Relaxed structures from a DFT study of interstitial Ir in Al2O3 (R-3c)

They can include metastable forms and reference structures, such as a clean host or a free molecule. Learned potentials proposed many of the starting structures, and made any amorphous part.

A periodic cell (Al76IrO114, charge +1), relaxed in HSE06:
191
Lattice="4.7596 10.9917 -4.3321 7.1393 -9.6178 -4.3321 -11.8989 -1.374 -4.3321" pbc="T T T"
Al 0.006 0 -11.076
Al 4.832 -0.083 -10.779
Al 0.005 -2.742 -10.591
Al -2.369 1.367 -10.589
Al 2.381 1.385 -10.608
O 1.66 -2.861 -9.751
O 1.484 -0.007 -9.776
O -0.714 1.258 -9.758
O 1.657 2.852 -9.765
O -3.123 -5.365 -9.736
O -0.929 -4.088 -9.744
O -3.11 -2.852 -9.731
O -0.721 -1.257 -9.748
O 4.046 -1.295 -9.657
O -3.296 0 -9.746
O 4.03 1.237 -9.747
O -3.102 2.837 -9.745
O -0.92 4.11 -9.745
O -3.121 5.326 -9.741
O 6.255 0.051 -9.637
Al -4.776 -5.49 -8.892
Al 0.004 -5.438 -8.91
Al -2.375 -1.374 -8.898
Al 2.367 -1.384 -8.893
Al 7.164 -1.401 -8.874
Al 0.011 2.74 -8.912
Al 4.761 2.747 -8.916
Al -4.759 2.758 -8.919
Al -2.371 6.74 -8.879
Al -4.772 -8.229 -8.423
Al -2.398 -4.117 -8.414
Al 2.39 -4.13 -8.414
Al -4.741 0.018 -8.442
Al -0.007 -0.004 -8.432
Al 9.521 0.006 -8.414
Al -2.374 4.07 -8.416
Al 2.381 4.116 -8.433
Al -4.82 8.134 -8.437
Al 4.763 -0.009 -8.288
O -6.439 0.012 -7.68
O -3.821 -9.625 -7.603
O -6.41 -8.357 -7.578
O -1.649 -8.38 -7.608
O -4.037 -6.752 -7.578
O 0.722 -6.759 -7.6
O -6.23 -5.477 -7.556
O -1.464 -5.489 -7.58
O 3.297 -5.508 -7.572
O 5.48 -4.252 -7.552
O -4.053 -4.224 -7.565
O 0.73 -4.232 -7.587
O -6.454 -2.55 -7.592
O -1.658 -2.637 -7.578
O 3.1 -2.644 -7.57
O -3.853 -1.369 -7.575
O 0.918 -1.377 -7.591
O 10.439 -1.368 -7.583
O -1.653 -0.121 -7.586
O 3.096 -0.113 -7.564
O 7.882 -0.118 -7.566
O -4.034 1.488 -7.577
O 0.728 1.476 -7.603
O 5.489 1.494 -7.56
O 10.255 1.488 -7.577
O -1.453 2.719 -7.582
O 3.306 2.742 -7.606
O 8.067 2.744 -7.591
O -6.203 2.804 -7.61
O -4.021 4.003 -7.575
O 0.732 3.992 -7.588
O 5.495 4.002 -7.604
O -6.406 5.616 -7.582
O -1.641 5.555 -7.564
O 3.128 5.591 -7.597
O 0.964 6.817 -7.562
O -6.427 8.123 -7.586
O -4.034 9.635 -7.641
O 7.875 -2.637 -7.55
O 5.689 -1.386 -7.537
O -3.799 6.85 -7.548
O -1.4 8.015 -7.183
Al 2.365 1.385 -6.763
Al -7.182 1.535 -6.812
Al 4.766 5.488 -6.758
Al -7.142 -6.877 -6.735
Al -2.38 -6.87 -6.749
Al 2.367 -6.874 -6.746
Al -0.007 -2.753 -6.742
Al 4.749 -2.772 -6.722
Al -4.786 -2.744 -6.726
Al 9.528 -2.735 -6.729
Al -2.378 1.357 -6.739
Al 7.159 1.38 -6.745
Al -4.755 5.484 -6.727
Al 0.017 5.462 -6.711
Al -7.301 -1.078 -6.6
Al -0.003 -5.505 -6.268
Al -2.383 -1.399 -6.253
Al 2.353 -1.378 -6.26
Al -0.012 2.735 -6.267
Al -9.547 2.784 -6.272
Al -4.745 2.756 -6.26
Al 4.767 2.764 -6.271
Al 2.383 6.855 -6.26
Al 7.132 6.853 -6.27
Al 2.444 -9.624 -6.228
Al -4.757 -5.5 -6.244
Al 4.744 -5.499 -6.243
Al 7.153 -1.386 -6.242
Al -2.341 6.808 -6.176
O -8.075 0.431 -5.638
O 3.824 1.382 -5.458
O -7.869 2.763 -5.453
O 4.058 -9.729 -5.399
O 1.643 -8.157 -5.447
O 6.412 -8.131 -5.412
O -0.92 -6.887 -5.437
O 3.829 -6.883 -5.414
O -3.103 -5.623 -5.417
O 1.648 -5.622 -5.425
O 6.383 -5.598 -5.397
O -5.49 -4.018 -5.371
O -0.718 -4.021 -5.422
O 4.022 -4.009 -5.404
O -8.153 -2.979 -5.428
O -3.273 -2.782 -5.397
O 1.45 -2.751 -5.42
O 6.202 -2.735 -5.385
O -10.239 -1.502 -5.446
O -5.32 -1.493 -5.409
O -0.731 -1.496 -5.42
O 4.012 -1.493 -5.433
O -3.083 0.11 -5.416
O 1.628 0.12 -5.436
O 6.42 0.121 -5.434
O -10.49 1.417 -5.422
O -5.7 1.381 -5.437
O -0.921 1.365 -5.417
O -3.107 2.623 -5.406
O 1.64 2.642 -5.445
O 6.425 2.649 -5.435
O -5.478 4.24 -5.416
O -0.727 4.204 -5.406
O 4.038 4.243 -5.44
O -3.296 5.471 -5.386
O 1.466 5.484 -5.418
O 6.216 5.496 -5.432
O 4.025 6.753 -5.423
O 1.654 8.346 -5.41
O 6.355 8.321 -5.427
O 3.837 9.62 -5.417
O -0.705 6.685 -5.306
Al 4.757 -0.003 -4.726
Al 4.77 -8.24 -4.565
Al -2.355 -4.149 -4.577
Al 2.371 -4.13 -4.582
Al -9.571 0.035 -4.641
Al -4.696 0.05 -4.578
Al -0.008 -0.011 -4.583
Al -2.372 4.101 -4.554
Al 2.382 4.139 -4.599
Al 4.72 8.232 -4.577
Ir -7.082 -1.59 -4.468
Al -7.178 1.444 -4.18
Al 2.388 -6.873 -4.099
Al -0.006 -2.759 -4.101
Al 4.748 -2.732 -4.072
Al -2.357 1.375 -4.089
Al 2.328 1.417 -4.144
Al -0.003 5.485 -4.056
Al 4.754 5.527 -4.115
Al -4.693 -2.799 -4.01
O 3.109 -5.391 -3.255
O 0.923 -4.131 -3.265
O 3.091 -2.863 -3.257
O 0.711 -1.266 -3.264
O -6.243 -0.034 -3.337
O 3.218 0.008 -3.336
O -4.032 1.254 -3.251
O 0.716 1.274 -3.254
O 3.08 2.926 -3.342
O 3.101 5.413 -3.264
O -1.643 -2.872 -3.244
O -4.014 -1.253 -3.211
O -1.456 -0.004 -3.248
O -1.658 2.852 -3.239
O 0.907 4.131 -3.24
Al -2.355 -1.389 -2.397
Al 2.334 -1.398 -2.43
Al -0.013 2.759 -2.402
Al -0.009 0.007 -1.936

A periodic cell (Al76IrO114, net moment 1 μB), relaxed in HSE06:
191
Lattice="4.7596 10.9917 -4.3321 7.1393 -9.6178 -4.3321 -11.8989 -1.374 -4.3321" pbc="T T T"
Al -0.007 -0.011 -11.078
Al 0.001 -2.761 -10.602
Al -2.383 1.381 -10.6
Al 2.372 1.356 -10.592
O -3.015 -2.931 -9.877
O -3.103 -5.418 -9.763
O -0.887 -4.157 -9.762
O 1.653 -2.86 -9.754
O -0.737 -1.281 -9.764
O 4.03 -1.26 -9.755
O -3.339 0.012 -9.812
O 1.45 -0.015 -9.751
O -0.731 1.258 -9.767
O -3.105 2.879 -9.769
O -3.097 5.396 -9.761
O 6.213 0 -9.734
O 4.013 1.253 -9.748
O 1.646 2.83 -9.742
O -0.921 4.11 -9.745
Al -2.41 -1.391 -8.956
Al -4.751 -5.522 -8.917
Al 0.029 -5.51 -8.916
Al 2.383 -1.38 -8.915
Al 7.135 -1.39 -8.904
Al -0.007 2.727 -8.903
Al 4.745 2.743 -8.916
Al -4.749 2.794 -8.907
Al -2.371 6.879 -8.914
Al -4.877 0.041 -8.675
Al -2.344 -4.175 -8.489
Al -4.759 -8.263 -8.42
Al 2.402 -4.125 -8.442
Al -0.006 -0.015 -8.44
Al 4.749 -0.007 -8.43
Al 9.531 -0.004 -8.428
Al -2.375 4.13 -8.426
Al 2.365 4.079 -8.421
Al -4.758 8.244 -8.427
O -4.115 -1.812 -8.256
O -3.837 -9.635 -7.586
O -6.412 -8.356 -7.585
O -1.665 -8.362 -7.583
O -4.033 -6.8 -7.573
O 0.726 -6.754 -7.571
O -6.209 -5.5 -7.589
O -1.447 -5.517 -7.583
O 3.31 -5.482 -7.571
O -3.978 -4.347 -7.6
O 0.759 -4.261 -7.593
O 5.494 -4.229 -7.577
O -1.606 -2.708 -7.591
O -6.479 -2.649 -7.579
O 3.112 -2.637 -7.59
O 7.862 -2.646 -7.603
O 0.929 -1.389 -7.588
O 5.679 -1.386 -7.602
O 10.463 -1.386 -7.614
O -6.476 -0.086 -7.641
O -1.645 -0.109 -7.639
O 3.104 -0.117 -7.583
O 7.87 -0.119 -7.603
O 0.724 1.472 -7.586
O 5.464 1.513 -7.635
O 10.246 1.486 -7.585
O -4.003 1.612 -7.625
O 3.289 2.738 -7.582
O -6.219 2.763 -7.58
O -1.445 2.756 -7.585
O 8.059 2.761 -7.606
O 0.728 3.996 -7.573
O 5.471 4.025 -7.586
O -4.027 4.065 -7.601
O -6.403 5.61 -7.589
O -1.641 5.611 -7.594
O 3.112 5.569 -7.567
O -3.83 6.881 -7.588
O -6.406 8.13 -7.587
O -1.639 8.121 -7.574
O -4.026 9.728 -7.587
O 0.924 6.84 -7.535
Al -4.804 -2.928 -6.914
Al 7.118 1.38 -6.86
Al 0.106 -2.803 -6.759
Al 9.525 -2.763 -6.792
Al 4.766 -2.741 -6.751
Al -7.14 -6.868 -6.743
Al -2.381 -6.889 -6.737
Al 2.372 -6.834 -6.707
Al -7.141 1.391 -6.739
Al -2.344 1.38 -6.738
Al 2.365 1.366 -6.74
Al -4.754 5.515 -6.749
Al -0.002 5.485 -6.728
Al 4.763 5.495 -6.727
Al -2.379 9.616 -6.737
Ir -4.057 -0.701 -6.641
Al -0.01 -5.518 -6.262
Al 4.765 -5.49 -6.255
Al -7.159 -1.368 -6.254
Al 2.385 -1.37 -6.266
Al -9.521 2.735 -6.264
Al 0 2.749 -6.257
Al -4.735 2.767 -6.263
Al 4.731 2.761 -6.281
Al -2.37 6.877 -6.268
Al 7.145 6.877 -6.257
Al 2.381 -9.6 -6.175
Al -4.743 -5.55 -6.249
Al 7.152 -1.354 -6.244
Al 2.372 6.869 -6.226
Al -2.189 -1.781 -6.143
O 6.258 0.186 -5.6
O -5.48 -4.009 -5.462
O 6.392 2.701 -5.474
O 4.039 -9.726 -5.393
O 1.643 -8.111 -5.379
O 6.41 -8.131 -5.413
O -0.929 -6.886 -5.419
O 3.84 -6.845 -5.399
O -3.104 -5.665 -5.397
O 1.645 -5.601 -5.412
O 6.413 -5.612 -5.414
O -0.709 -4.026 -5.407
O 4.04 -4.007 -5.414
O 1.484 -2.765 -5.425
O -8.072 -2.748 -5.419
O 6.231 -2.731 -5.402
O -10.249 -1.486 -5.416
O -0.648 -1.516 -5.379
O 4.019 -1.496 -5.426
O -7.878 0.124 -5.419
O 1.643 0.107 -5.418
O -10.444 1.364 -5.417
O -5.702 1.417 -5.38
O -0.921 1.376 -5.416
O 3.805 1.386 -5.432
O -7.877 2.638 -5.415
O 1.641 2.635 -5.413
O -3.093 2.705 -5.413
O -5.469 4.241 -5.421
O -0.723 4.237 -5.412
O 4.028 4.233 -5.415
O -3.293 5.518 -5.416
O 1.462 5.486 -5.402
O 6.216 5.511 -5.419
O -0.732 6.749 -5.416
O 4.033 6.75 -5.414
O 1.652 8.358 -5.408
O 6.411 8.356 -5.42
O 3.84 9.62 -5.414
O -3.235 -2.934 -5.283
O -5.613 -1.436 -5.227
O -3.165 0.305 -5.18
Al 4.76 -8.23 -4.573
Al 2.388 -4.129 -4.57
Al -9.523 -0.006 -4.575
Al 0 0.02 -4.556
Al 4.706 0 -4.601
Al 2.381 4.117 -4.573
Al -2.372 4.151 -4.576
Al 4.765 8.242 -4.579
Al -2.341 -4.237 -4.494
Al -4.827 0.091 -4.383
Al 2.366 -6.858 -4.083
Al -4.727 -2.759 -4.094
Al 0.022 -2.76 -4.063
Al 4.739 -2.764 -4.106
Al -7.171 1.395 -4.087
Al 2.371 1.384 -4.093
Al 0.004 5.491 -4.091
Al 4.762 5.498 -4.091
Al -2.392 1.431 -4.028
O 3.107 -5.378 -3.251
O 3.099 -2.863 -3.255
O 3.279 0.002 -3.257
O 3.113 5.374 -3.261
O 0.928 -4.128 -3.246
O -1.623 -2.878 -3.212
O -4.039 -1.253 -3.208
O 0.734 -1.262 -3.241
O -1.449 0.009 -3.232
O -6.246 0.057 -3.173
O 0.726 1.266 -3.248
O -1.64 2.881 -3.231
O 3.101 2.865 -3.249
O 0.921 4.117 -3.248
O -4.045 1.306 -3.137
Al -2.377 -1.376 -2.401
Al 2.377 -1.373 -2.406
Al 0.008 2.751 -2.398
Al 0 -0.001 -1.919

A periodic cell (Al76IrO114, charge -1), relaxed in HSE06:
191
Lattice="4.7596 10.9917 -4.3321 7.1393 -9.6178 -4.3321 -11.8989 -1.374 -4.3321" pbc="T T T"
Al 0.011 0.008 -11.095
Al -2.355 1.448 -10.657
Al -0.011 -2.768 -10.598
Al 2.387 1.38 -10.585
O -3.221 0.098 -9.914
O -3.187 -2.934 -9.82
O -0.649 -1.238 -9.782
O 6.209 0.006 -9.769
O -0.709 1.273 -9.762
O -3.115 2.9 -9.767
O -3.122 -5.407 -9.736
O -0.944 -4.123 -9.749
O 1.634 -2.857 -9.742
O 4.01 -1.257 -9.741
O 1.48 0.013 -9.739
O 4.021 1.264 -9.737
O 1.653 2.855 -9.736
O -0.939 4.093 -9.735
O -3.134 5.389 -9.748
Al -2.206 -1.084 -9.001
Al -4.767 -5.506 -8.891
Al -0.022 -5.497 -8.892
Al 2.386 -1.377 -8.898
Al 7.126 -1.371 -8.95
Al 0 2.749 -8.893
Al 4.765 2.749 -8.907
Al -4.748 2.833 -8.915
Al -2.429 6.848 -8.867
Al -4.773 -8.258 -8.43
Al -2.379 -4.083 -8.374
Al 2.364 -4.126 -8.414
Al 0.086 0.043 -8.409
Al 4.764 0.016 -8.421
Al 9.502 0.009 -8.435
Al -2.382 4.118 -8.412
Al 2.38 4.119 -8.417
Al -4.78 8.246 -8.427
Ir -4.134 -1.877 -8.292
Al -4.892 0.278 -8.201
O 5.645 -1.433 -7.66
O -3.834 -9.62 -7.584
O -1.648 -8.361 -7.575
O -6.423 -8.334 -7.59
O -4.04 -6.825 -7.558
O 0.721 -6.76 -7.591
O -6.244 -5.515 -7.584
O -1.461 -5.503 -7.573
O 3.293 -5.485 -7.573
O 0.735 -4.246 -7.566
O 5.471 -4.237 -7.58
O -1.529 -2.683 -7.563
O 7.847 -2.652 -7.617
O 3.087 -2.638 -7.58
O 0.942 -1.355 -7.575
O 10.417 -1.37 -7.569
O -6.573 -0.071 -7.6
O 3.118 -0.104 -7.567
O 7.849 -0.123 -7.618
O -1.598 -0.05 -7.589
O 0.758 1.513 -7.578
O 5.487 1.531 -7.608
O 10.275 1.502 -7.634
O -3.971 1.67 -7.585
O -6.229 2.759 -7.571
O -1.444 2.759 -7.571
O 3.3 2.761 -7.573
O 8.046 2.769 -7.62
O 0.725 4.017 -7.573
O 5.483 4.026 -7.568
O -4.05 4.078 -7.589
O -6.433 5.61 -7.575
O -1.683 5.585 -7.552
O 3.095 5.605 -7.565
O -3.867 6.875 -7.57
O -6.418 8.127 -7.588
O -4.044 9.725 -7.578
O -4.036 -4.39 -7.515
O -6.513 -2.68 -7.531
O 0.906 6.851 -7.542
O -1.687 8.083 -7.514
O -4.269 -0.644 -6.752
Al -2.374 -6.882 -6.737
Al 2.37 -6.865 -6.742
Al -7.174 -6.849 -6.741
Al 4.723 -2.763 -6.744
Al 9.483 -2.765 -6.733
Al 0.023 -2.743 -6.712
Al -7.202 1.403 -6.713
Al -2.336 1.402 -6.665
Al 2.394 1.387 -6.723
Al 7.154 1.372 -6.718
Al -4.78 5.519 -6.728
Al -0.023 5.486 -6.724
Al 4.745 5.502 -6.736
Al -2.392 9.621 -6.732
Al -4.892 -2.945 -6.489
Al 2.359 -9.591 -6.352
Al -2.473 -1.419 -6.353
Al 7.052 -1.406 -6.366
Al -0.012 -5.494 -6.252
Al -7.218 -1.398 -6.251
Al 2.367 -1.36 -6.251
Al 4.76 2.754 -6.258
Al 7.116 6.883 -6.265
Al -4.753 -5.596 -6.245
Al 4.752 -5.493 -6.247
Al -9.545 2.748 -6.244
Al -4.754 2.787 -6.246
Al 0.019 2.771 -6.245
Al -2.4 6.868 -6.23
Al 2.366 6.863 -6.245
O 6.196 0.083 -5.686
O 4.012 -9.734 -5.438
O 1.637 -8.115 -5.428
O 6.399 -8.121 -5.414
O -0.923 -6.873 -5.411
O 3.831 -6.85 -5.411
O -3.107 -5.634 -5.388
O 1.635 -5.604 -5.413
O 6.404 -5.607 -5.408
O -0.737 -4.027 -5.384
O 4.001 -4.017 -5.414
O -8.121 -2.778 -5.4
O 6.18 -2.774 -5.43
O 1.445 -2.743 -5.413
O -10.27 -1.485 -5.407
O -0.756 -1.49 -5.416
O 3.997 -1.503 -5.413
O -7.894 0.112 -5.405
O 1.634 0.12 -5.413
O -10.453 1.369 -5.409
O -5.673 1.351 -5.447
O -0.868 1.429 -5.398
O 3.805 1.392 -5.416
O -7.878 2.632 -5.41
O -3.109 2.681 -5.399
O 1.653 2.652 -5.407
O 6.41 2.661 -5.367
O -5.507 4.243 -5.409
O -0.736 4.241 -5.403
O 4.026 4.237 -5.403
O -3.323 5.507 -5.397
O 1.45 5.487 -5.406
O 6.196 5.52 -5.415
O -0.738 6.744 -5.423
O 4.011 6.757 -5.402
O 6.375 8.35 -5.417
O 1.639 8.353 -5.43
O 3.823 9.61 -5.413
O -5.527 -4.155 -5.333
O -3.361 -2.778 -5.341
O -2.916 0.194 -5.268
O -5.695 -1.669 -5.24
Al -4.691 -0.133 -4.888
Al 4.73 -8.25 -4.604
Al -2.392 -4.131 -4.554
Al 2.35 -4.123 -4.57
Al -9.529 0.001 -4.562
Al -0.034 0.002 -4.581
Al 4.734 0.003 -4.602
Al -2.39 4.135 -4.558
Al 2.371 4.125 -4.56
Al 4.736 8.247 -4.571
Al 2.364 -6.867 -4.105
Al 4.725 -2.765 -4.098
Al -0.034 -2.74 -4.093
Al -7.11 1.342 -4.074
Al 2.355 1.377 -4.083
Al -0.016 5.49 -4.094
Al 4.738 5.499 -4.085
Al -4.795 -2.762 -3.961
Al -2.393 1.394 -4.014
O 3.08 -5.377 -3.25
O 3.073 -2.87 -3.251
O -4.031 -1.253 -3.277
O 0.896 -4.116 -3.246
O -1.669 -2.865 -3.237
O 0.707 -1.266 -3.25
O -6.245 -0.011 -3.235
O -1.437 0.015 -3.203
O 3.248 -0.013 -3.246
O -4.033 1.3 -3.218
O 0.722 1.268 -3.237
O -1.653 2.877 -3.228
O 3.069 2.875 -3.237
O 0.903 4.126 -3.241
O 3.093 5.384 -3.242
Al -2.39 -1.365 -2.413
Al 2.341 -1.386 -2.409
Al -0.005 2.75 -2.401
Al -0.014 0.003 -1.923
